Relaxed crystal structures

BaCaSiO4 (P3m1), relaxed in PBE:
{"group": "P3m1", "cell": {"a": 5.752, "c": 7.311}, "sites": [["Ca", "1a", 0, 0, 0], ["Ba", "1a", 0, 0, 0.5006], ["Ba", "1b", "1/3", "2/3", 0.8367], ["Ca", "1c", "2/3", "1/3", 0.1992], ["Si", "1b", "1/3", "2/3", 0.2821], ["Si", "1c", "2/3", "1/3", 0.717], ["O", "1b", "1/3", "2/3", 0.5023], ["O", "1c", "2/3", "1/3", 0.4922], ["O", "3d", 0.1793, 0.8207, 0.1955], ["O", "3d", 0.8206, 0.1794, 0.8015]]}

CaHf(BO3)2 (R-3c), relaxed in PBE:
{"group": "R-3c", "cell": {"a": 4.942, "c": 33.091}, "sites": [["Ca", "6a", 0, 0, 0.25], ["Hf", "6b", 0, 0, 0], ["B", "12c", 0, 0, 0.1294], ["O", "36f", 0.2617, -0.0337, 0.1289]]}

CaHf(BO3)2 (Pmn21), relaxed in PBE:
{"group": "Pmn2_1", "cell": {"a": 4.951, "b": 5.624, "c": 7.789}, "sites": [["Hf", "2a", 0, -0.0061, 0.415], ["Ca", "2a", 0, 0.5022, 0.1207], ["B", "2a", 0, 0.1738, 0.8185], ["B", "2a", 0, 0.7206, 0.7686], ["O", "2a", 0, 0.1318, 0.9891], ["O", "4b", 0.2435, 0.1803, 0.7317], ["O", "2a", 0, 0.7192, 0.5911], ["O", "4b", 0.2417, 0.7111, 0.8571]]}

CaHfSiO5 (P-1), relaxed in PBE:
{"group": "P-1", "cell": {"a": 5.652, "b": 5.589, "c": 7.475, "alpha": 103.86, "beta": 104.05, "gamma": 105.57}, "sites": [["Ca", "2i", 0.8241, 0.1557, 0.2857], ["Hf", "1h", 0.5, 0.5, 0.5], ["Hf", "1e", 0.5, 0.5, 0], ["Si", "2i", 0.8237, 0.1828, 0.7442], ["O", "2i", 0.4277, 0.6007, 0.754], ["O", "2i", 0.1142, 0.2345, 0.8903], ["O", "2i", 0.7538, 0.8936, 0.5791], ["O", "2i", 0.1736, 0.6035, 0.3777], ["O", "2i", 0.3879, 0.8111, 0.1392]]}
